Relaxed point defects in Ag2InAlO4 (P-3m1)

Each is one defect in a periodic cell, named by the atoms that it adds and removes. Nearby atoms may have rearranged, and its site needn't be the most stable one. Unless it was free, the lattice is the bulk crystal's, which may come from another functional.

One In vacancy (Ag24Al12In11O48), relaxed in r2SCAN:
95
Lattice="-9.2133 -5.3193 0 9.2133 -5.3193 0 0 0 12.5566" pbc="T T T"
In -1.47 -8.085 0
In 1.474 -8.085 0
In -4.604 -7.975 0
In 4.609 -7.975 0
In -6.267 -5.315 0
In -3.069 -5.315 0
In 0.002 -5.315 0
In 3.074 -5.315 0
In 6.272 -5.315 0
In -1.469 -2.545 0
In 1.474 -2.545 0
O -3.084 -8.852 1.195
O 3.089 -8.852 1.195
O -4.63 -6.179 1.167
O -1.54 -6.236 1.167
O 1.545 -6.235 1.167
O 4.635 -6.179 1.167
O 0.002 -3.56 1.195
O -3.036 -3.531 1.167
O 3.041 -3.531 1.167
O 0.003 -8.818 1.278
O -7.639 -6.223 1.277
O 7.644 -6.223 1.277
Ag -4.615 -6.202 3.243
Ag -1.532 -6.213 3.243
Ag 1.534 -6.213 3.243
Ag 4.617 -6.202 3.243
Ag -3.064 -3.537 3.243
Ag 3.066 -3.538 3.243
Ag -3.064 -8.868 3.262
Ag 3.066 -8.868 3.261
Ag 0.001 -8.835 3.272
Ag -7.652 -6.218 3.272
Ag 7.654 -6.218 3.272
Ag 0.001 -3.537 3.262
O 0 -8.869 5.369
O -4.606 -6.206 5.363
O -1.537 -6.205 5.363
O 1.536 -6.206 5.363
O 4.606 -6.206 5.363
O -6.142 -3.546 5.371
O -3.071 -3.547 5.363
O 0 -3.546 5.372
O 3.071 -3.548 5.363
O 6.142 -3.546 5.372
O -1.533 -0.885 5.369
O 1.533 -0.885 5.369
Al -1.537 -7.976 6.279
Al 1.537 -7.976 6.278
Al -6.139 -5.319 6.278
Al -3.071 -5.319 6.278
Al 0 -5.319 6.279
Al 3.071 -5.319 6.278
Al 6.139 -5.319 6.279
Al -4.607 -2.66 6.278
Al -1.537 -2.663 6.278
Al 1.537 -2.663 6.278
Al 4.607 -2.66 6.278
Al 0 0 6.278
O -3.071 -7.091 7.194
O 0 -7.092 7.185
O 3.071 -7.092 7.194
O -7.68 -4.434 7.188
O -4.605 -4.433 7.193
O -1.536 -4.433 7.194
O 1.536 -4.434 7.194
O 4.605 -4.434 7.194
O 7.68 -4.434 7.188
O -3.071 -1.773 7.185
O 0 -1.77 7.188
O 3.071 -1.773 7.185
Ag -1.559 -9.736 9.285
Ag 1.561 -9.736 9.285
Ag -6.148 -7.087 9.295
Ag -3.064 -7.098 9.314
Ag 0.001 -7.098 9.295
Ag 3.066 -7.098 9.313
Ag 6.15 -7.087 9.295
Ag -4.614 -4.433 9.313
Ag -1.532 -4.422 9.314
Ag 1.534 -4.422 9.314
Ag 4.617 -4.433 9.313
Ag 0.001 -1.8 9.285
O -1.57 -9.727 11.279
O 1.576 -9.726 11.279
O 0.003 -1.811 11.279
O -6.124 -7.097 11.362
O -3.036 -7.099 11.389
O 0.002 -7.07 11.362
O 3.041 -7.099 11.389
O 6.129 -7.097 11.362
O -4.63 -4.452 11.389
O 4.635 -4.451 11.389
O -1.54 -4.395 11.389
O 1.545 -4.395 11.389

One Ag vacancy (Ag23Al12In12O48), relaxed in r2SCAN:
95
Lattice="-9.2133 -5.3193 0 9.2133 -5.3193 0 0 0 12.5566" pbc="T T T"
In -6.142 -5.32 -0.001
In 0 -5.319 -0.001
In 6.142 -5.32 -0.001
In 0 -10.612 0.052
In -1.512 -7.992 0.052
In 1.512 -7.992 0.052
O 0 -8.866 1.194
O -4.603 -6.208 1.177
O -1.537 -6.187 1.195
O 1.537 -6.187 1.195
O 4.603 -6.208 1.177
O -6.126 -3.555 1.195
O 6.126 -3.555 1.195
O -3.071 -3.546 1.174
O 0 -3.542 1.177
O 3.071 -3.546 1.174
O -1.551 -0.897 1.195
O 1.551 -0.897 1.195
Ag -7.675 -6.198 3.275
Ag -4.603 -6.208 3.266
Ag -1.527 -6.207 3.275
Ag 1.527 -6.207 3.275
Ag 4.603 -6.208 3.266
Ag 7.675 -6.198 3.275
Ag -6.148 -3.553 3.275
Ag 6.148 -3.553 3.275
Ag -3.071 -3.546 3.263
Ag 0 -3.542 3.266
Ag 3.071 -3.546 3.263
O 0 -8.866 5.445
O -7.673 -6.201 5.369
O -4.602 -6.209 5.368
O -1.529 -6.204 5.369
O 1.529 -6.204 5.369
O 4.602 -6.209 5.368
O 7.673 -6.201 5.369
O -6.144 -3.553 5.369
O 6.144 -3.553 5.369
O -3.071 -3.546 5.364
O 0 -3.541 5.368
O 3.071 -3.546 5.364
Al 0 -10.589 6.253
Al -4.597 -7.981 6.276
Al -1.493 -8.004 6.253
Al 1.493 -8.004 6.253
Al 4.597 -7.981 6.276
Al -6.141 -5.32 6.285
Al -3.064 -5.327 6.276
Al 0 -5.318 6.285
Al 3.064 -5.327 6.276
Al 6.141 -5.32 6.285
Al -1.533 -2.65 6.276
Al 1.533 -2.65 6.276
O -3.068 -7.094 7.184
O 3.068 -7.094 7.184
O 0 -7.05 7.213
O -7.641 -4.454 7.213
O 7.641 -4.454 7.213
O -4.598 -4.436 7.183
O -1.537 -4.424 7.183
O 1.537 -4.424 7.183
O 4.598 -4.436 7.183
O -3.078 -1.779 7.183
O 0 -1.769 7.184
O 3.078 -1.779 7.183
Ag -6.134 -7.095 9.283
Ag -3.053 -7.103 9.29
Ag 0 -7.075 9.302
Ag 3.053 -7.103 9.29
Ag 6.134 -7.095 9.283
Ag -7.663 -4.441 9.302
Ag -4.6 -4.439 9.283
Ag -1.533 -4.424 9.283
Ag 1.533 -4.424 9.283
Ag 4.6 -4.439 9.283
Ag 7.663 -4.441 9.302
Ag 0 -1.752 9.29
O -6.134 -7.095 11.369
O -3.047 -7.107 11.387
O 0 -7.081 11.377
O 3.047 -7.107 11.387
O 6.134 -7.095 11.369
O -7.668 -4.438 11.377
O -4.6 -4.439 11.369
O -1.533 -4.424 11.369
O 1.533 -4.424 11.369
O 4.6 -4.439 11.369
O 7.668 -4.438 11.377
O 0 -1.745 11.387
In -3.065 -5.324 12.551
In 3.065 -5.324 12.551
In -4.614 -2.663 12.551
In -1.535 -2.652 12.551
In 1.535 -2.652 12.551
In 4.614 -2.663 12.551

Cd in place of one In atom (Ag24Al12CdIn11O48, charge -1), loosely relaxed in r2SCAN:
96
Lattice="9.2133 5.3193 0 0 10.6386 0 0 0 12.5566" pbc="T T T"
In 4.608 2.659 0
In 0.002 5.318 0
In 6.16 5.318 0
In 1.53 7.991 -0.001
In 4.61 7.98 0
Cd 0.003 10.638 0.003
In 3.059 10.639 0
In 6.145 10.637 -0.001
O 0.002 1.88 1.241
O 1.542 4.439 1.18
O 4.601 4.435 1.181
O 0.002 7.081 1.189
O 3.076 7.084 1.179
O 6.135 7.097 1.189
O 1.63 9.698 1.242
O 4.616 9.754 1.181
O 7.674 9.757 1.181
O 3.082 12.417 1.189
O 6.141 12.403 1.179
O 7.588 15.016 1.242
Ag 0.002 1.795 3.29
Ag 3.069 1.772 3.27
Ag 1.538 4.435 3.263
Ag 4.607 4.434 3.264
Ag 0 7.095 3.269
Ag 3.072 7.093 3.263
Ag 6.146 7.091 3.271
Ag 1.555 9.741 3.29
Ag 4.608 9.752 3.264
Ag 7.679 9.752 3.264
Ag 6.143 12.41 3.263
Ag 7.66 15.059 3.29
O 0 1.775 5.383
O 3.074 1.775 5.376
O 1.537 4.434 5.373
O 4.606 4.433 5.374
O 7.677 4.432 5.384
O 0 7.089 5.376
O 3.071 7.091 5.373
O 6.139 7.094 5.377
O 1.537 9.752 5.383
O 4.608 9.752 5.374
O 7.677 9.752 5.373
O 6.142 12.411 5.374
Al 0.001 0 6.279
Al 1.536 2.661 6.278
Al 4.607 2.66 6.279
Al 0 5.319 6.278
Al 3.071 5.319 6.278
Al 6.141 5.319 6.279
Al 1.536 7.978 6.278
Al 4.606 7.979 6.278
Al 7.677 7.98 6.278
Al 3.073 10.639 6.279
Al 6.142 10.639 6.279
Al 7.677 13.297 6.278
O 1.538 0.887 7.174
O 0 3.55 7.18
O 3.071 3.547 7.183
O 6.14 3.544 7.181
O 1.537 6.206 7.182
O 4.606 6.206 7.184
O 7.677 6.207 7.174
O 0 8.864 7.173
O 3.074 8.864 7.181
O 6.142 8.866 7.183
O 4.608 11.524 7.183
O 7.677 11.525 7.182
Ag 0.004 3.543 9.286
Ag 3.075 3.547 9.292
Ag 1.539 6.205 9.292
Ag 4.609 6.206 9.293
Ag 7.662 6.216 9.268
Ag 0.002 8.843 9.267
Ag 3.072 8.866 9.287
Ag 6.145 8.864 9.293
Ag 1.556 11.536 9.267
Ag 4.61 11.524 9.293
Ag 7.68 11.522 9.292
Ag 6.147 14.185 9.287
O 7.591 6.258 11.316
O 0.003 8.76 11.314
O 1.63 11.577 11.315
O 0.004 3.557 11.366
O 3.078 3.553 11.375
O 1.544 6.199 11.375
O 4.602 6.204 11.377
O 3.083 8.859 11.368
O 6.143 8.872 11.375
O 4.618 11.523 11.377
O 7.676 11.517 11.376
O 6.136 14.178 11.368
In 1.532 2.648 12.555
In 3.073 5.317 12.555
In 7.687 7.967 12.555
In 7.688 13.309 12.555

Cd in place of one In atom (Ag24Al12CdIn11O48, charge +1), loosely relaxed in r2SCAN:
96
Lattice="9.2133 5.3193 0 0 10.6386 0 0 0 12.5566" pbc="T T T"
In 1.531 2.65 0.01
In 0.002 5.318 0.01
In 3.073 5.32 0.009
In 6.154 5.323 0.001
In 1.532 7.992 0.012
In 4.608 7.983 0.009
In 7.682 7.969 0.002
Cd 0.002 10.638 0.002
In 3.063 10.635 0.013
In 6.14 10.636 0.009
In 4.609 13.296 0.009
In 7.687 13.307 0.005
O 3.079 1.778 1.203
O 1.544 4.434 1.199
O 4.61 4.432 1.194
O 3.074 7.086 1.195
O 6.141 7.093 1.199
O 4.615 9.757 1.199
O 7.677 9.753 1.194
O 6.147 12.408 1.199
O 9.212 12.405 1.201
O 7.616 15.033 1.249
O 0.003 1.852 1.251
O 1.614 9.709 1.255
Ag 3.064 1.768 3.282
Ag 1.54 4.436 3.279
Ag 4.607 4.432 3.275
Ag 0.002 7.094 3.281
Ag 3.076 7.094 3.278
Ag 6.145 7.093 3.279
Ag 9.212 7.134 3.293
Ag 1.564 9.733 3.297
Ag 4.607 9.749 3.279
Ag 7.679 9.752 3.276
Ag 6.141 12.404 3.278
Ag 7.64 15.046 3.292
O -0.001 1.776 5.38
O 3.067 1.775 5.38
O 1.536 4.436 5.38
O 4.603 4.431 5.378
O 7.674 4.432 5.378
O 3.069 7.094 5.382
O 6.14 7.093 5.38
O 1.53 9.756 5.385
O 4.605 9.754 5.382
O 7.678 9.756 5.379
O 6.137 12.411 5.378
O 9.21 12.414 5.381
Al 0 0.001 6.284
Al 1.537 2.665 6.286
Al 4.606 2.661 6.287
Al -0.001 5.32 6.287
Al 3.071 5.324 6.288
Al 6.137 5.323 6.285
Al 1.539 7.976 6.287
Al 4.606 7.98 6.287
Al 7.673 7.983 6.285
Al 3.075 10.637 6.287
Al 6.141 10.635 6.288
Al 7.675 13.294 6.286
O 1.538 0.888 7.19
O 0.002 3.544 7.193
O 3.073 3.548 7.198
O 1.534 6.205 7.196
O 4.608 6.204 7.195
O 7.683 6.203 7.183
O -0.001 8.865 7.189
O 3.07 8.867 7.194
O 6.143 8.865 7.193
O 4.608 11.528 7.196
O 7.676 11.525 7.196
O 6.146 14.185 7.193
Ag 1.577 0.912 9.275
Ag 6.149 3.549 9.294
Ag 3.073 3.553 9.3
Ag 1.535 6.207 9.302
Ag 4.603 6.211 9.3
Ag 7.648 6.227 9.269
Ag 0.002 8.82 9.273
Ag 3.069 8.866 9.297
Ag 6.136 8.867 9.299
Ag 9.212 8.867 9.295
Ag 4.608 11.525 9.3
Ag 7.674 11.522 9.3
O 1.603 0.926 11.318
O 7.6 6.251 11.312
O 9.212 14.102 11.314
O 3.072 3.548 11.378
O 0.004 3.552 11.373
O 1.538 6.205 11.383
O 4.598 6.205 11.38
O 3.073 8.865 11.376
O 6.14 8.873 11.379
O 4.607 11.524 11.38
O 7.672 11.521 11.379
O 6.137 14.178 11.372

Cd in place of one In atom (Ag24Al12CdIn11O48, atomic moments summing to 1 μB), loosely relaxed in r2SCAN:
96
Lattice="9.2133 5.3193 0 0 10.6386 0 0 0 12.5566" pbc="T T T"
In 1.525 2.652 -0.001
In 1.526 7.996 0.004
In 3.054 10.639 0.006
O 3.075 1.784 1.188
O 1.539 4.439 1.181
O 4.604 4.437 1.181
O 7.605 4.394 1.241
O 3.071 7.088 1.18
O 6.136 7.098 1.185
O 9.211 7.182 1.242
O 1.615 9.708 1.242
O 4.613 9.757 1.181
O 7.672 9.757 1.179
O 6.141 12.412 1.183
O 9.206 12.407 1.186
Ag 0 1.807 3.286
Ag 3.067 1.772 3.269
Ag 1.537 4.434 3.263
Ag 4.607 4.436 3.262
Ag 0.001 7.092 3.269
Ag 3.074 7.094 3.263
Ag 6.143 7.094 3.266
Ag 1.553 9.74 3.291
Ag 4.606 9.751 3.264
Ag 7.676 9.751 3.262
Ag 6.14 12.411 3.263
Ag 7.647 15.051 3.284
O 0.005 1.774 5.374
O 1.541 4.433 5.369
O 4.609 4.43 5.368
O 0.002 7.091 5.373
O 3.074 7.091 5.372
O 6.144 7.091 5.371
O 1.535 9.753 5.382
O 4.609 9.753 5.371
O 7.681 9.752 5.37
O 3.072 12.41 5.372
O 6.143 12.408 5.369
O 7.679 15.067 5.372
Al 1.54 2.663 6.276
Al 0.004 5.318 6.277
Al 3.075 5.321 6.277
Al 6.142 5.321 6.276
Al 1.542 7.975 6.277
Al 4.61 7.977 6.277
Al 7.677 7.98 6.277
Al 0.003 10.638 6.277
Al 3.078 10.634 6.277
Al 6.144 10.634 6.277
Al 4.609 13.297 6.276
Al 7.679 13.292 6.276
O 0.004 3.544 7.179
O 3.077 3.547 7.184
O 1.539 6.203 7.184
O 4.611 6.203 7.181
O 7.685 6.202 7.171
O 0.002 8.862 7.178
O 3.076 8.863 7.181
O 6.146 8.864 7.182
O 1.541 11.527 7.179
O 4.611 11.526 7.185
O 7.679 11.522 7.182
O 6.147 14.183 7.179
Ag 1.57 0.908 9.267
Ag 0.002 3.548 9.283
Ag 3.076 3.549 9.289
Ag 1.541 6.208 9.291
Ag 4.611 6.207 9.288
Ag 7.661 6.22 9.263
Ag 0.003 8.832 9.266
Ag 3.073 8.865 9.285
Ag 6.143 8.865 9.289
Ag 4.61 11.523 9.291
Ag 7.68 11.524 9.288
Ag 6.15 14.188 9.282
O 1.603 0.931 11.311
O 7.591 6.257 11.311
O 9.208 14.101 11.309
O 6.133 3.542 11.363
O 0.001 3.556 11.365
O 3.068 3.551 11.37
O 1.536 6.208 11.374
O 4.595 6.205 11.37
O 3.072 8.867 11.367
O 6.137 8.878 11.372
O 4.604 11.527 11.372
O 7.669 11.526 11.37
In 6.152 5.324 12.548
In 7.681 7.97 12.549
In 4.606 2.662 12.555
In 3.071 5.323 12.554
Cd 9.21 5.322 12.553
In 4.604 7.981 12.553
In 6.14 10.642 12.554
In 9.21 10.641 12.553
In 7.681 13.313 12.553
